Relaxed structures: Pm-3m BaNbO3(100) on Pnma SrHfO3(010)

2 cells of BaNbO3(100) on 1 of SrHfO3(010), with [01-1] along [001]; the film is strained by +0.0% and −0.3% in the plane and +0.3% along its normal. The learned potential PET-MAD placed the film on the substrate, for up to three pairs of terminations. DFT then relaxed up to 6 Å on each side of the interface, with the rest of the substrate held and the rest of the film rigid, and the same atoms of each slab alone.

The interface (6 Ba, 10 Hf, 6 Nb, 48 O and 10 Sr atoms), relaxed in r2SCAN+rVV10:
80
Lattice="5.7614 0 0 0 5.779 0 0 0 44.8" pbc="T T F"
O 4.234 1.351 7.04
O 4.414 4.239 7.033
Hf 5.706 0.008 7.289
Hf 2.937 2.899 7.289
O 1.383 1.493 7.47
O 1.503 4.384 7.471
Sr 2.836 0.076 9.103
Sr 0.044 2.965 9.099
O 3.25 2.837 9.228
O 5.396 5.722 9.227
O 1.238 1.646 10.969
O 1.643 4.537 10.972
Hf 2.87 2.878 11.274
Hf 0.008 5.767 11.275
O 4.139 1.263 11.552
O 4.503 4.152 11.552
O 0.393 0.079 13.298
Sr 5.731 2.748 13.298
O 2.488 2.969 13.298
Sr 2.91 5.638 13.298
O 4.139 1.263 15.043
O 4.503 4.152 15.043
Hf 0 0 15.334
Hf 2.881 2.889 15.334
O 1.258 1.627 15.626
O 1.622 4.516 15.626
Sr 2.851 0.141 17.371
O 3.273 2.81 17.371
Sr 0.03 3.031 17.371
O 5.369 5.7 17.371
O 1.258 1.627 19.116
O 1.622 4.516 19.116
Hf 0 0 19.407
Hf 2.881 2.889 19.407
O 4.139 1.263 19.699
O 4.503 4.152 19.699
O 0.381 0.089 21.445
O 2.5 2.978 21.445
Sr 5.735 2.739 21.453
Sr 2.907 5.629 21.453
O 4.086 1.212 23.264
O 4.557 4.101 23.263
Hf 2.861 2.882 23.482
Hf 0.019 5.771 23.482
O 1.182 1.705 23.726
O 1.701 4.595 23.724
O 3.13 2.852 25.526
O 5.514 5.74 25.526
Sr 2.897 0.081 25.564
Sr 5.744 2.969 25.566
O 1.44 1.46 27.418
O 1.443 4.35 27.419
Nb 5.749 0.018 27.544
Nb 2.895 2.908 27.544
O 4.326 1.462 27.599
O 4.318 4.351 27.6
O 0.053 0.016 29.57
Ba 2.883 0.015 29.593
Ba 0 2.904 29.593
O 2.83 2.905 29.57
Nb 0.006 0.013 31.632
O 1.442 1.459 31.646
O 4.322 1.458 31.62
Nb 2.878 2.903 31.632
O 1.442 4.348 31.646
O 4.323 4.348 31.62
O 0.002 0.015 33.702
Ba 2.882 0.014 33.668
Ba 0.001 2.904 33.668
O 2.883 2.904 33.702
Nb 0.002 0.016 35.754
O 1.442 1.459 35.756
O 4.324 1.461 35.755
Nb 2.883 2.905 35.754
O 4.323 4.349 35.756
O 1.443 4.35 35.755
Ba 2.888 0.019 37.69
Ba 0.007 2.909 37.69
O 5.759 0.011 37.772
O 2.879 2.9 37.772

The slab of Pnma SrHfO3(010) alone (10 Hf, 30 O and 10 Sr atoms), relaxed in r2SCAN+rVV10:
50
Lattice="5.7614 0 0 0 5.779 0 0 0 32" pbc="T T F"
O 4.234 1.351 6.766
O 4.414 4.239 6.758
Hf 5.706 0.008 7.014
Hf 2.937 2.899 7.015
O 1.383 1.493 7.196
O 1.503 4.384 7.197
Sr 2.836 0.076 8.828
Sr 0.044 2.965 8.825
O 3.25 2.837 8.954
O 5.396 5.722 8.953
O 1.238 1.646 10.694
O 1.643 4.537 10.697
Hf 2.87 2.878 11
Hf 0.008 5.767 11
O 4.139 1.263 11.278
O 4.503 4.152 11.278
O 0.393 0.079 13.023
Sr 5.731 2.748 13.023
O 2.488 2.969 13.023
Sr 2.91 5.638 13.023
O 4.139 1.263 14.768
O 4.503 4.152 14.768
Hf 0 0 15.06
Hf 2.881 2.889 15.06
O 1.258 1.627 15.351
O 1.622 4.516 15.351
Sr 2.851 0.141 17.096
O 3.273 2.81 17.096
Sr 0.03 3.031 17.096
O 5.369 5.7 17.096
O 1.258 1.627 18.841
O 1.622 4.516 18.841
Hf 0 0 19.133
Hf 2.881 2.889 19.133
O 4.139 1.263 19.424
O 4.503 4.152 19.424
Sr 5.741 2.739 21.146
Sr 2.901 5.628 21.147
O 0.382 0.087 21.171
O 2.499 2.976 21.171
O 4.064 1.191 22.965
O 4.578 4.081 22.965
Hf 0.015 0.025 23.242
Hf 2.866 2.915 23.243
O 1.169 1.724 23.47
O 1.712 4.614 23.471
Sr 2.995 0.221 25.092
Sr 5.649 3.11 25.091
O 3.232 2.744 25.242
O 5.411 5.633 25.242

The strained slab of Pm-3m BaNbO3(100) alone (6 Ba, 6 Nb and 18 O atoms), relaxed in r2SCAN+rVV10:
30
Lattice="5.7614 0 0 0 5.779 0 0 0 24" pbc="T T F"
O 1.443 1.46 6.907
O 4.324 1.46 6.906
O 1.443 4.35 6.906
O 4.323 4.35 6.907
Nb 0.003 0.016 6.975
Nb 2.884 2.905 6.975
Ba 2.883 0.015 8.845
Ba 0.002 2.905 8.845
O 0.002 0.015 8.913
O 2.883 2.904 8.913
Nb 0.003 0.015 10.972
O 1.443 1.46 10.971
O 4.324 1.46 10.971
Nb 2.884 2.905 10.972
O 1.443 4.349 10.971
O 4.324 4.349 10.971
O 0.004 0.015 13.029
Ba 2.883 0.014 12.995
Ba 0.003 2.904 12.995
O 2.885 2.905 13.029
Nb 0.003 0.016 15.081
O 1.444 1.459 15.082
O 4.326 1.461 15.082
Nb 2.884 2.905 15.081
O 4.324 4.349 15.082
O 1.445 4.351 15.082
Ba 2.89 0.02 17.017
Ba 0.009 2.909 17.017
O 0 0.011 17.099
O 2.88 2.9 17.099

The interface (6 Ba, 10 Hf, 6 Nb, 48 O and 10 Sr atoms), relaxed in r2SCAN+rVV10:
80
Lattice="5.7614 0 0 0 5.779 0 0 0 44.8" pbc="T T F"
O 3.241 2.734 7.073
O 5.402 5.622 7.073
Sr 2.999 0.218 7.213
Sr 5.648 3.11 7.217
O 1.177 1.712 8.835
O 1.706 4.602 8.836
Hf 0.015 0.022 9.069
Hf 2.866 2.91 9.069
O 4.068 1.192 9.356
O 4.577 4.08 9.357
O 0.386 0.096 11.152
Sr 5.743 2.741 11.169
O 2.497 2.986 11.152
Sr 2.902 5.629 11.167
O 4.139 1.263 12.892
O 4.503 4.152 12.892
Hf 0 0 13.183
Hf 2.881 2.889 13.183
O 1.258 1.627 13.474
O 1.622 4.516 13.474
Sr 2.851 0.141 15.22
O 3.273 2.81 15.22
Sr 0.03 3.031 15.22
O 5.369 5.7 15.22
O 1.258 1.627 16.965
O 1.622 4.516 16.965
Hf 0 0 17.256
Hf 2.881 2.889 17.256
O 4.139 1.263 17.547
O 4.503 4.152 17.547
O 0.393 0.079 19.293
Sr 5.731 2.748 19.293
O 2.488 2.969 19.293
Sr 2.91 5.638 19.293
O 4.114 1.239 21.062
O 4.528 4.128 21.062
Hf 0.009 0 21.327
Hf 2.871 2.889 21.327
O 1.225 1.661 21.607
O 1.656 4.551 21.607
Sr 2.874 0.133 23.385
O 3.213 2.819 23.367
Sr 0.007 3.022 23.385
O 5.429 5.708 23.367
O 1.269 1.623 25.225
O 1.612 4.513 25.225
Hf 5.744 0.015 25.405
Hf 2.899 2.905 25.405
O 4.133 1.263 25.55
O 4.509 4.153 25.551
O 0.096 0 27.519
O 2.785 2.89 27.519
Ba 5.754 2.865 27.531
Ba 2.888 5.755 27.531
O 1.448 1.423 29.622
O 4.326 1.434 29.566
Nb 2.872 2.874 29.594
O 1.433 4.312 29.622
O 4.317 4.324 29.566
Nb 0.009 5.764 29.594
O 2.894 2.874 31.649
Ba 5.759 2.874 31.648
Ba 2.884 5.764 31.648
O 5.748 5.764 31.649
O 1.44 1.429 33.695
O 4.321 1.43 33.694
Nb 2.881 2.875 33.689
O 1.44 4.319 33.694
O 4.321 4.319 33.695
Nb 0.001 5.764 33.689
O 2.879 2.873 35.753
Ba 5.758 2.876 35.794
Ba 2.877 5.765 35.794
O 5.76 5.762 35.753
Nb 2.879 2.878 37.692
Nb 5.759 5.768 37.692
O 1.438 1.431 37.764
O 4.319 1.432 37.76
O 1.438 4.322 37.76
O 4.318 4.321 37.764

The slab of Pnma SrHfO3(010) alone (10 Hf, 30 O and 10 Sr atoms), relaxed in r2SCAN+rVV10:
50
Lattice="5.7614 0 0 0 5.779 0 0 0 32" pbc="T T F"
O 3.241 2.734 6.757
O 5.402 5.622 6.757
Sr 2.999 0.218 6.897
Sr 5.648 3.11 6.901
O 1.177 1.712 8.519
O 1.706 4.602 8.52
Hf 0.015 0.022 8.753
Hf 2.866 2.91 8.753
O 4.068 1.192 9.04
O 4.577 4.08 9.041
O 0.386 0.096 10.836
O 2.497 2.986 10.836
Sr 5.743 2.741 10.853
Sr 2.902 5.629 10.851
O 4.139 1.263 12.576
O 4.503 4.152 12.576
Hf 0 0 12.867
Hf 2.881 2.889 12.867
O 1.258 1.627 13.158
O 1.622 4.516 13.158
Sr 2.851 0.141 14.904
O 3.273 2.81 14.904
Sr 0.03 3.031 14.904
O 5.369 5.7 14.904
O 1.258 1.627 16.649
O 1.622 4.516 16.649
Hf 0 0 16.94
Hf 2.881 2.889 16.94
O 4.139 1.263 17.232
O 4.503 4.152 17.232
O 0.393 0.079 18.977
Sr 5.731 2.748 18.977
O 2.488 2.969 18.977
Sr 2.91 5.638 18.977
O 4.147 1.27 20.707
O 4.495 4.159 20.707
Hf 2.873 2.877 20.996
Hf 0.008 5.766 20.996
O 1.253 1.631 21.308
O 1.627 4.52 21.308
O 3.258 2.85 23.047
O 5.383 5.741 23.047
Sr 2.834 0.064 23.169
Sr 0.047 2.954 23.169
O 1.407 1.478 24.793
O 1.473 4.367 24.793
Hf 5.706 0.01 24.981
Hf 2.937 2.899 24.981
O 4.274 1.401 25.255
O 4.368 4.29 25.253

The strained slab of Pm-3m BaNbO3(100) alone (6 Ba, 6 Nb and 18 O atoms), relaxed in r2SCAN+rVV10:
30
Lattice="5.7614 0 0 0 5.779 0 0 0 24" pbc="T T F"
Ba 0.005 2.87 6.94
O 2.882 2.867 6.939
O 0.002 5.757 6.939
Ba 2.886 5.76 6.94
O 1.444 1.424 8.918
O 4.324 1.424 8.918
Nb 2.884 2.869 8.905
O 1.444 4.314 8.918
O 4.324 4.314 8.918
Nb 0.004 5.758 8.905
Ba 0.003 2.869 10.998
O 2.884 2.869 10.966
O 0.003 5.758 10.966
Ba 2.884 5.758 10.998
O 1.443 1.424 13.029
O 4.324 1.424 13.028
Nb 2.884 2.869 13.023
O 1.443 4.314 13.028
O 4.324 4.313 13.029
Nb 0.003 5.759 13.023
Ba 0 2.87 15.128
O 2.882 2.867 15.088
O 0.001 5.757 15.088
Ba 2.88 5.76 15.128
Nb 2.882 2.873 17.026
Nb 0.001 5.762 17.026
O 1.44 1.426 17.098
O 4.322 1.427 17.094
O 1.441 4.316 17.094
O 4.321 4.315 17.098

The interface (6 Ba, 10 Hf, 6 Nb, 48 O and 10 Sr atoms), relaxed in r2SCAN+rVV10:
80
Lattice="5.7614 0 0 0 5.779 0 0 0 44.8" pbc="T T F"
O 3.241 2.734 6.964
O 5.402 5.622 6.964
Sr 2.999 0.218 7.104
Sr 5.648 3.11 7.108
O 1.177 1.712 8.726
O 1.706 4.602 8.726
Hf 0.015 0.022 8.96
Hf 2.866 2.91 8.96
O 4.068 1.192 9.247
O 4.577 4.08 9.248
O 0.386 0.096 11.043
O 2.497 2.986 11.043
Sr 5.743 2.741 11.059
Sr 2.902 5.629 11.058
O 4.139 1.263 12.783
O 4.503 4.152 12.783
Hf 0 0 13.074
Hf 2.881 2.889 13.074
O 1.258 1.627 13.365
O 1.622 4.516 13.365
Sr 2.851 0.141 15.111
O 3.273 2.81 15.111
Sr 0.03 3.031 15.111
O 5.369 5.7 15.111
O 1.258 1.627 16.856
O 1.622 4.516 16.856
Hf 0 0 17.147
Hf 2.881 2.889 17.147
O 4.139 1.263 17.439
O 4.503 4.152 17.439
O 0.393 0.079 19.184
Sr 5.731 2.748 19.184
O 2.488 2.969 19.184
Sr 2.91 5.638 19.184
O 4.114 1.234 20.996
O 4.551 4.114 20.962
Hf 2.867 2.889 21.216
Hf 0.027 5.765 21.216
O 1.704 4.594 21.421
O 1.215 1.679 21.529
Sr 2.909 0.047 23.303
O 3.16 2.958 23.261
Sr 5.745 2.979 23.319
O 5.482 5.636 23.261
O 1.476 4.357 24.954
O 4.366 1.476 25.126
Hf 0.002 0.028 25.275
Hf 2.907 2.916 25.277
O 1.488 1.441 25.368
O 4.362 4.336 25.556
O 2.939 2.901 27.539
O 0.046 5.75 27.531
Nb 1.498 1.431 27.591
Nb 4.378 4.319 27.63
O 0.059 2.876 27.694
O 2.93 5.773 27.697
O 1.495 1.434 29.633
Ba 4.377 1.433 29.564
Ba 1.496 4.323 29.569
O 4.378 4.324 29.646
Nb 1.496 1.435 31.664
O 0.057 2.877 31.688
O 2.941 2.884 31.687
Nb 4.377 4.324 31.685
O 0.051 5.764 31.689
O 2.935 5.77 31.688
O 1.497 1.435 33.741
Ba 4.377 1.434 33.707
Ba 1.496 4.323 33.707
O 4.378 4.324 33.741
Nb 1.496 1.436 35.793
O 0.058 2.881 35.794
O 2.937 2.879 35.794
Nb 4.377 4.325 35.793
O 0.056 5.768 35.794
O 2.938 5.77 35.794
Ba 4.383 1.439 37.728
Ba 1.502 4.329 37.728
O 1.493 1.431 37.811
O 4.373 4.32 37.811
